Relaxed point defects in SnHf3As4O18 (C2/m)

Each is one defect in a periodic cell, named by the atoms that it adds and removes. Nearby atoms may have rearranged, and its site needn't be the most stable one. Unless it was free, the lattice is the bulk crystal's, which may come from another functional.

One O vacancy (As24Hf18O107Sn6), relaxed in r2SCAN:
155
Lattice="6.957 10.2127 0.0028 0 -20.4255 0 -6.9794 -10.2127 -15.2095" pbc="T T T"
O -1.505 -15.697 -14.574
O -1.526 -11.572 -14.587
O -4.006 -10.181 -14.585
O -1.494 -8.885 -14.561
O -3.946 -23.85 -14.538
O -1.48 -22.473 -14.542
Sn -1.477 -20.415 -14.498
O -1.442 -18.361 -14.535
O -3.97 -17.1 -14.549
Sn -1.415 -13.636 -14.517
Sn -1.473 -6.803 -14.543
O -1.424 -4.728 -14.519
As -2.329 -10.22 -14.079
O -6.413 -23.861 -14.046
As -2.319 -17.036 -14.047
O -6.44 -10.218 -14.047
O 0.509 -6.857 -14.039
As -2.294 -3.406 -14.042
O -2.23 -20.415 -12.652
O -2.204 -13.627 -12.68
O -2.225 -6.81 -12.684
O -5.012 -21.79 -12.585
O -5.005 -19.067 -12.555
O -5.016 -14.98 -12.587
O -5.024 -12.247 -12.58
O -5.038 -8.166 -12.594
O -4.998 -25.871 -12.531
Hf -5.042 -23.832 -12.508
Hf -5.07 -17.028 -12.509
Hf -5.054 -10.204 -12.482
O -2.778 -23.814 -12.402
O -2.791 -17.019 -12.409
O -2.814 -10.224 -12.44
As 1.426 -10.223 -11.76
As 1.426 -3.407 -11.767
As 1.426 -17.025 -11.739
O -0.258 -17.016 -11.624
O -0.26 -10.22 -11.643
O -0.255 -3.401 -11.631
O 0.237 -13.602 -11.28
O 0.226 -6.801 -11.282
O 0.224 0.012 -11.284
As -1.44 -13.614 -11.164
As -1.454 -6.806 -11.175
As -1.454 -20.419 -11.141
O -4.17 -23.82 -10.483
O -4.176 -17.014 -10.486
O -4.181 -10.201 -10.49
Hf -1.885 -17.012 -10.365
Hf -1.879 -10.211 -10.383
O -1.958 -8.172 -10.352
Hf -1.885 -3.407 -10.373
O -1.948 -21.783 -10.315
O -1.959 -19.06 -10.314
O -1.949 -14.97 -10.328
O -1.967 -12.252 -10.349
O -1.963 -5.448 -10.34
O 2.102 -17.07 -10.2
O 2.099 -10.238 -10.217
O 2.105 -3.408 -10.225
O -0.514 -17.02 -8.802
As 2.332 -13.619 -8.84
O -0.518 -10.215 -8.821
As 2.332 -6.812 -8.842
O -0.513 -3.41 -8.807
As 2.328 0.002 -8.841
O -2.995 -23.833 -8.33
O -2.995 -17.019 -8.332
Hf 1.424 -17.028 -8.29
O 1.541 -14.978 -8.342
O 1.531 -12.274 -8.321
O -2.996 -10.206 -8.344
Hf 1.42 -10.22 -8.321
O 1.538 -8.168 -8.339
O 1.533 -5.463 -8.326
Hf 1.425 -3.412 -8.324
O 1.546 -1.359 -8.337
O 1.522 1.338 -8.312
O -1.556 -21.779 -6.873
O -1.555 -19.079 -6.877
Hf -1.429 -17.026 -6.876
O -1.547 -14.972 -6.874
O -1.562 -12.267 -6.891
Hf -1.446 -10.212 -6.892
O 2.975 -10.215 -6.873
O -1.544 -8.16 -6.875
O -1.549 -5.457 -6.869
Hf -1.439 -3.407 -6.882
O 2.977 -3.412 -6.87
O 2.987 3.393 -6.862
As -2.353 -20.428 -6.365
O 0.501 -17.037 -6.378
As -2.346 -13.621 -6.369
O 0.491 -10.221 -6.405
As -2.341 -6.811 -6.355
O 0.504 -3.39 -6.393
O -2.129 -17.035 -4.985
O -2.126 -10.221 -5
O -2.114 -3.399 -4.983
O 1.927 -14.987 -4.892
O 1.933 -12.266 -4.923
O 1.908 -8.185 -4.882
O 1.923 -5.466 -4.858
O 1.954 1.339 -4.86
Hf 1.894 -17.026 -4.769
Hf 1.85 -10.223 -4.835
Hf 1.869 -3.432 -4.829
O 4.151 -10.214 -4.719
O 4.16 -3.413 -4.725
O 1.973 -1.379 -4.734
O 4.159 3.402 -4.714
As 1.439 -13.616 -4.069
As 1.389 -6.831 -4.042
As 1.422 0.015 -4.001
O -0.255 -20.43 -3.912
O -0.242 -13.619 -3.938
O -0.281 -6.818 -3.927
O 0.23 -17.067 -3.555
O 0.225 -10.249 -3.575
O 0.247 -3.422 -3.568
As -1.46 -10.223 -3.452
As -1.452 -17.039 -3.444
As -1.436 -3.416 -3.442
O 2.758 -10.26 -2.796
O 2.785 -3.49 -2.796
O 2.763 3.41 -2.788
Hf 5.01 -10.222 -2.713
Hf 5.062 -3.416 -2.715
O 4.956 -1.376 -2.651
Hf 4.964 3.402 -2.67
O 2.213 -13.571 -2.567
O 5.024 -12.254 -2.628
O 4.978 -8.185 -2.625
O 4.998 -5.458 -2.634
O 4.979 1.347 -2.639
O 4.994 5.449 -2.622
O 2.183 -6.87 -2.538
O 2.139 0.145 -2.439
O -0.535 -13.628 -1.174
As 2.279 -10.284 -1.155
O 6.41 -10.199 -1.151
As 2.324 -3.545 -1.165
O 6.408 3.378 -1.177
As 2.193 3.208 -1.101
O 1.498 -15.716 -0.697
Sn 1.451 -13.716 -0.714
O 3.943 -10.212 -0.666
Sn 1.402 -6.913 -0.697
O 3.957 -3.422 -0.653
O 1.406 -2.245 -0.671
Sn 1.377 -0.266 -0.661
O 3.956 3.432 -0.677
O 1.491 -11.634 -0.631
O 1.424 -8.961 -0.646
O 1.503 -4.861 -0.625
